Relaxed structures from a DFT study of an O vacancy in amorphous InGaZnO4 of low density (5.53 g/cm³)

They can include metastable forms and reference structures, such as a clean host or a free molecule. Learned potentials proposed many of the starting structures, and made any amorphous part.

A periodic cell (Ga24In24O95Zn24), relaxed in HSE06:
167
Lattice="13.1141 0 0 0 13.1141 0 0 0 13.1141" pbc="T T T"
Ga 7.312 3.396 0.094
O 5.56 2.96 0.44
O 11.955 0.564 0.488
O 3.608 5.407 0.509
O 11.436 5.698 0.519
In 9.431 6.218 0.546
O 11.667 10.355 0.482
O 7.991 1.711 0.627
Zn 0.478 10.188 0.568
O 2.368 2.362 0.739
O 6.446 9.44 0.716
Zn 1.985 4.247 0.81
O 3.733 8.305 0.922
Ga 4.68 9.958 0.949
In 7.686 11.08 1.05
O 6.098 12.339 0.956
O 8.136 4.651 1.162
O 2.159 12.358 1.241
Ga 4.316 6.729 1.606
O 6.144 6.701 1.658
Ga 2.574 0.927 1.843
In 10.724 9.158 1.895
O 9.779 0.381 1.981
O 12.405 7.749 2.14
O 4.386 1.003 2.213
Zn 4.701 2.979 2.186
O 9.354 7.521 2.224
O 9.264 10.514 2.151
Ga 11.588 0.663 2.292
Zn 12.298 5.738 2.275
O 1.217 9.816 2.321
Ga 8.373 1.457 2.441
O 0.907 4.66 2.453
O 4.193 10.801 2.516
Ga 2.391 11.177 2.667
O 11.727 2.426 2.893
Ga 7.621 4.447 2.999
In 5.435 12.527 3.029
In 7.362 7.698 3.09
O 3.443 6.501 3.227
O 1.508 1.27 3.251
Zn 0.461 2.816 3.298
O 8.876 3.037 3.289
O 6.922 11.104 3.309
O 6.033 3.725 3.394
Ga 0.107 8.865 3.419
O 7.114 0.763 3.567
O 3.335 3.625 3.569
Ga 2.304 5.106 3.606
O 12.295 12.749 3.578
O 11.186 5.157 3.759
O 11.664 9.826 3.807
Ga 10.572 3.429 3.886
Zn 9.875 6.59 3.937
O 8.039 5.902 3.969
O 5.562 8.271 3.956
Zn 8.756 10.851 3.984
O 2.072 11.675 4.38
O 8.093 9.035 4.625
Ga 4.47 7.05 4.672
Ga 11.536 11.472 4.656
In 0.889 0.19 4.944
In 6.11 10.03 4.885
O 0.439 8.102 5.048
In 4.771 3.613 5.107
Ga 6.787 1.074 5.328
O 1.725 5.501 5.291
O 9.838 11.747 5.276
O 4.986 11.795 5.326
O 0.292 2.192 5.401
O 4.989 1.58 5.455
O 10.475 3.375 5.742
O 5.086 5.625 5.664
O 10.36 7.208 5.689
O 3.43 8.084 5.75
Ga 1.801 7.268 5.95
Zn 3.108 11.604 5.959
O 12.697 11.962 6.023
O 7.242 2.653 6.192
Zn 1.361 3.708 6.156
Zn 12.01 8.146 6.304
Zn 8.778 8.399 6.313
In 11.01 5.332 6.516
O 7.346 12.87 6.523
Zn 3.588 1.277 6.789
O 3.13 3.241 6.786
O 2.114 0.103 6.856
In 12.023 2.178 6.952
O 6.088 9.74 6.959
O 12.758 4.176 7.084
In 8.925 2.914 7.285
O 7.764 6.986 7.291
Zn 4.381 8.854 7.302
In 9.189 12.232 7.279
O 10.187 1.315 7.545
In 5.928 5.993 7.517
O 11.891 9.519 7.542
In 5.701 11.87 7.482
O 3.562 10.608 7.598
O 1.577 7.223 7.73
O 8.868 9.947 7.653
Ga 12.53 11.206 7.664
Zn 6.109 2.156 7.775
O 11.97 6.709 7.781
O 9.565 4.754 7.944
Zn 0.442 5.665 8.072
O 4.98 0.662 8.193
O 5.407 4.023 8.231
O 10.931 11.823 8.433
O 4.62 7.316 8.536
O 12.645 1.17 8.661
Ga 8.672 6.157 8.688
In 3.412 3.753 8.858
In 7.249 9.413 8.914
Zn 10.433 9.869 8.879
O 0.767 11.376 8.904
O 7.547 2.721 9.005
Ga 2.561 10.783 9.098
In 1.403 0.419 9.167
O 1.702 4.814 9.228
Zn 2.748 7.418 9.2
O 8.691 0.007 9.377
O 6.419 11.272 9.354
O 7.022 5.764 9.505
Zn 11.754 7.485 9.525
In 10.799 0.504 9.6
O 2.876 1.961 9.714
O 9.786 7.116 9.749
Ga 6.42 4.089 10.018
O 3.002 12.276 10.015
Zn 4.548 0.422 10.136
Zn 6.03 7.526 10.102
O 2.311 9.227 10.07
O 11.778 9.321 10.394
Ga 8.027 1.653 10.459
O 9.045 9.749 10.598
O 4.625 4.324 10.699
Zn 7.635 12.039 10.662
O 12.768 6.389 10.849
Zn 0.452 9.914 10.75
Ga 1.17 5.403 10.878
O 6.54 0.66 11.11
O 2.633 6.619 11.079
O 0.791 0.88 11.226
O 9.754 1.65 11.17
Ga 9.132 8.004 11.214
O 11.318 12.426 11.323
O 7.449 3.403 11.402
O 5.088 7.206 11.748
In 2.328 2.131 11.785
Ga 4.085 5.635 11.844
In 10.564 10.52 11.866
O 1.572 4.105 12.038
O 3.852 0.628 12.055
In 2.923 8.541 12.093
O 0.856 11.353 12.116
O 8.064 6.927 12.235
Zn 2.802 12.034 12.246
Ga 12.893 12.869 12.223
O 8.762 11.826 12.442
O 0.834 8.602 12.501
O 3.801 10.4 12.499
O 10.387 8.13 12.635
In 12.334 7.341 12.682
In 9.851 0.511 12.907
In 5.654 0.927 13.067
Zn 6.483 7.65 13.067

A periodic cell (Ga24In24O95Zn24), relaxed in r2SCAN:
167
Lattice="13.1141 0 0 0 13.1141 0 0 0 13.1141" pbc="T T T"
In 5.667 0.913 -0.001
Ga 7.269 3.418 0.051
O 5.497 3.02 0.344
O 11.478 5.908 0.442
In 9.427 6.293 0.437
O 11.992 0.486 0.53
O 3.557 5.399 0.511
O 11.737 10.176 0.477
O 7.861 1.687 0.617
Zn 0.55 10.093 0.6
O 2.372 2.393 0.766
Zn 1.899 4.271 0.812
O 6.025 12.21 0.919
O 3.787 8.317 0.966
O 6.534 9.306 0.954
Ga 4.751 9.97 1.017
O 8.156 4.677 1.071
In 7.715 11.069 1.122
O 2.221 12.35 1.269
O 6.113 6.579 1.632
Ga 4.284 6.701 1.623
Ga 2.599 0.941 1.849
O 9.772 0.461 1.96
In 10.761 9.17 2.013
O 4.437 1.046 2.141
Zn 4.628 3.081 2.075
O 9.323 7.573 2.147
Zn 12.283 5.818 2.232
O 9.375 10.64 2.203
Ga 11.59 0.679 2.318
Ga 8.338 1.516 2.417
O 12.359 7.765 2.398
O 1.228 9.81 2.384
O 0.851 4.668 2.459
O 4.216 10.777 2.601
Ga 2.41 11.17 2.702
O 11.745 2.461 2.849
Ga 7.577 4.534 2.902
In 7.308 7.792 2.949
In 5.42 12.558 3.04
O 8.845 3.108 3.228
O 3.388 6.511 3.236
O 1.524 1.25 3.262
Zn 0.479 2.808 3.32
O 6.017 3.73 3.297
O 6.94 11.149 3.306
O 3.307 3.638 3.528
Ga 0.129 8.912 3.548
O 7.122 0.771 3.556
Ga 2.252 5.112 3.617
O 12.263 12.807 3.666
Ga 10.553 3.442 3.823
O 11.167 5.186 3.776
O 7.992 5.98 3.891
Zn 9.833 6.635 3.857
O 5.511 8.272 3.905
O 11.667 9.866 3.934
Zn 8.754 10.909 4.024
O 2.053 11.657 4.415
O 8.064 9.074 4.552
Ga 4.451 7.043 4.664
Ga 11.517 11.514 4.735
In 6.071 10.028 4.846
In 0.89 0.184 4.984
In 4.788 3.589 5.044
O 0.468 8.222 5.202
Ga 6.752 1.083 5.309
O 1.668 5.506 5.306
O 4.968 11.8 5.317
O 9.813 11.823 5.313
O 4.933 1.53 5.36
O 0.302 2.187 5.398
O 5.079 5.604 5.629
O 10.321 7.271 5.61
O 10.465 3.306 5.679
O 3.421 8.05 5.785
Ga 1.781 7.249 6.029
Zn 3.097 11.587 5.979
O 12.713 11.893 6.106
O 7.163 2.693 6.155
Zn 1.353 3.71 6.189
Zn 8.749 8.415 6.222
In 11.033 5.323 6.344
Zn 11.939 8.194 6.285
O 7.308 12.921 6.54
Zn 3.586 1.276 6.761
O 3.136 3.233 6.761
O 2.114 0.092 6.896
In 12.003 2.151 6.941
O 6.054 9.724 6.933
O 12.73 4.146 7.071
In 8.904 2.917 7.215
O 7.719 7.074 7.26
Zn 4.363 8.83 7.314
In 9.158 12.281 7.306
In 5.923 5.976 7.484
O 8.811 9.977 7.547
In 5.673 11.871 7.478
O 10.156 1.297 7.557
O 11.965 6.681 7.646
O 3.569 10.602 7.6
Zn 6.111 2.132 7.781
O 9.546 4.792 7.79
O 1.569 7.172 7.811
O 11.884 9.402 7.755
Ga 12.528 11.136 7.751
Zn 0.38 5.623 8.122
O 4.957 0.668 8.187
O 5.423 4.002 8.221
O 10.918 11.776 8.468
Ga 8.699 6.189 8.581
O 4.646 7.305 8.554
O 12.642 1.119 8.651
In 3.417 3.743 8.85
In 7.206 9.375 8.82
Zn 10.289 9.877 8.853
O 7.578 2.689 8.971
O 0.779 11.315 8.979
Ga 2.61 10.773 9.13
In 1.425 0.406 9.173
O 1.645 4.7 9.22
Zn 2.778 7.396 9.231
Zn 11.808 7.636 9.31
O 6.405 11.241 9.343
O 7.063 5.759 9.449
O 8.689 13.082 9.397
In 10.816 0.472 9.63
O 9.797 7.205 9.616
O 2.91 1.942 9.737
Ga 6.446 4.086 9.982
O 3.037 12.273 10.035
Zn 6.065 7.489 10.113
O 2.398 9.213 10.097
Zn 4.566 0.44 10.162
Ga 8.022 1.621 10.452
O 9.076 9.805 10.472
O 12.766 6.393 10.643
O 11.912 9.174 10.613
O 4.649 4.332 10.678
Zn 7.626 11.983 10.665
Zn 0.552 9.921 10.789
Ga 1.144 5.383 10.854
O 6.53 0.626 11.104
O 2.627 6.569 11.06
Ga 9.014 8.022 11.073
O 0.785 0.861 11.235
O 9.751 1.612 11.19
O 7.468 3.383 11.361
O 11.336 12.373 11.37
O 5.05 7.217 11.743
In 2.331 2.129 11.803
Ga 4.068 5.601 11.848
In 10.561 10.446 11.899
O 1.517 4.093 12.044
O 3.853 0.621 12.09
O 7.971 6.904 12.106
In 3.021 8.514 12.109
O 0.929 11.322 12.178
Zn 2.871 12.011 12.306
Ga 12.937 12.818 12.253
In 12.242 7.525 12.353
O 10.216 8.186 12.523
O 0.935 8.545 12.534
O 3.915 10.394 12.532
O 8.758 11.758 12.458
In 9.882 0.444 12.907
Zn 6.451 7.591 13.076

A periodic cell (Ga24In24O95Zn24), relaxed in HSE06:
167
Lattice="13.1141 0 0 0 13.1141 0 0 0 13.1141" pbc="T T T"
Ga 7.334 3.402 0.069
O 5.58 2.963 0.412
O 11.46 5.886 0.405
O 11.953 0.514 0.508
O 3.609 5.386 0.5
In 9.426 6.285 0.472
O 11.698 10.267 0.504
O 8 1.71 0.608
Zn 0.506 10.109 0.601
O 2.373 2.368 0.744
Zn 1.958 4.253 0.799
O 6.467 9.407 0.785
O 3.75 8.29 0.94
O 6.109 12.335 0.949
Ga 4.693 9.939 0.982
O 8.16 4.678 1.111
In 7.697 11.071 1.08
O 2.189 12.365 1.264
Ga 4.31 6.701 1.608
O 6.138 6.666 1.641
Ga 2.579 0.942 1.862
O 9.773 0.385 1.988
In 10.743 9.157 1.971
Zn 4.691 3.009 2.144
O 4.394 1.025 2.207
Zn 12.297 5.807 2.181
O 9.324 7.545 2.178
O 9.302 10.553 2.175
Ga 11.581 0.655 2.311
O 12.352 7.769 2.341
Ga 8.368 1.471 2.427
O 0.883 4.667 2.433
O 1.215 9.819 2.38
O 4.202 10.798 2.542
Ga 2.398 11.18 2.688
O 11.724 2.427 2.868
Ga 7.614 4.48 2.947
In 5.435 12.547 3.013
In 7.342 7.712 3.054
O 3.424 6.493 3.223
O 1.495 1.267 3.26
Zn 0.453 2.819 3.284
O 8.862 3.061 3.251
O 6.921 11.129 3.309
O 6.025 3.752 3.352
O 3.318 3.636 3.547
Ga 0.105 8.904 3.515
O 7.111 0.779 3.554
Ga 2.269 5.11 3.6
O 12.271 12.785 3.646
O 11.179 5.162 3.676
Ga 10.563 3.444 3.838
O 8.038 5.922 3.935
Zn 9.883 6.599 3.875
O 5.537 8.264 3.937
O 11.648 9.857 3.894
Zn 8.751 10.875 4
O 2.069 11.692 4.394
O 8.064 9.052 4.587
Ga 4.449 7.043 4.665
Ga 11.517 11.499 4.711
In 6.078 10.03 4.856
In 0.877 0.187 4.97
In 4.764 3.613 5.071
O 0.45 8.198 5.163
Ga 6.774 1.094 5.31
O 1.679 5.507 5.283
O 4.971 11.795 5.329
O 9.814 11.793 5.295
O 4.973 1.583 5.432
O 0.284 2.179 5.413
O 10.337 7.223 5.643
O 10.47 3.374 5.699
O 5.073 5.616 5.65
O 3.41 8.057 5.76
Ga 1.777 7.252 5.997
Zn 3.093 11.6 5.973
O 12.715 11.873 6.077
O 7.227 2.674 6.173
Zn 1.348 3.709 6.168
Zn 11.956 8.176 6.299
Zn 8.745 8.385 6.256
In 11.011 5.323 6.449
O 7.32 12.907 6.524
Zn 3.578 1.283 6.776
O 3.124 3.241 6.776
O 2.105 0.102 6.879
O 6.05 9.73 6.933
In 12.016 2.167 6.96
O 12.741 4.151 7.093
In 8.923 2.923 7.252
O 7.733 7 7.258
Zn 4.353 8.838 7.295
In 9.163 12.274 7.281
O 10.177 1.316 7.539
In 5.915 5.978 7.502
In 5.684 11.879 7.461
O 8.806 9.966 7.569
O 3.544 10.595 7.595
O 11.98 6.684 7.681
O 11.867 9.412 7.738
Ga 12.513 11.134 7.724
Zn 6.115 2.146 7.765
O 1.577 7.18 7.777
O 9.561 4.769 7.891
Zn 0.41 5.63 8.12
O 4.966 0.668 8.185
O 5.412 4.011 8.227
O 10.909 11.79 8.435
O 4.631 7.309 8.537
Ga 8.68 6.176 8.634
O 12.635 1.128 8.66
In 7.197 9.4 8.834
In 3.419 3.732 8.855
Zn 10.291 9.892 8.867
O 7.563 2.705 8.985
O 0.758 11.319 8.955
Ga 2.579 10.768 9.113
In 1.402 0.402 9.173
O 1.695 4.749 9.227
Zn 2.763 7.398 9.222
Zn 11.792 7.62 9.34
O 6.407 11.264 9.325
O 8.697 13.103 9.367
O 7.041 5.759 9.474
In 10.808 0.47 9.615
O 9.788 7.197 9.649
O 2.879 1.944 9.727
Ga 6.439 4.085 9.997
O 2.998 12.272 10.014
Zn 4.531 0.427 10.131
Zn 6.047 7.505 10.101
O 2.36 9.215 10.089
Ga 8.036 1.641 10.447
O 9.09 9.807 10.507
O 11.885 9.183 10.603
Zn 7.636 12.013 10.641
O 4.649 4.322 10.69
O 12.781 6.383 10.659
Zn 0.517 9.944 10.78
Ga 1.161 5.381 10.864
O 6.554 0.641 11.098
O 2.631 6.584 11.077
Ga 9.058 8.037 11.114
O 0.781 0.857 11.234
O 9.761 1.611 11.171
O 11.334 12.377 11.333
O 7.471 3.392 11.376
O 5.068 7.217 11.739
In 2.314 2.117 11.793
Ga 4.09 5.62 11.838
In 10.562 10.479 11.909
O 1.529 4.084 12.038
O 3.857 0.621 12.06
O 8.015 6.93 12.143
In 2.959 8.517 12.103
O 0.888 11.336 12.174
Ga 12.903 12.835 12.243
Zn 2.828 12.024 12.306
In 12.236 7.497 12.354
O 0.888 8.552 12.54
O 3.833 10.388 12.525
O 8.768 11.788 12.453
O 10.253 8.207 12.571
In 9.85 0.482 12.915
In 5.671 0.925 13.053
Zn 6.472 7.638 13.064
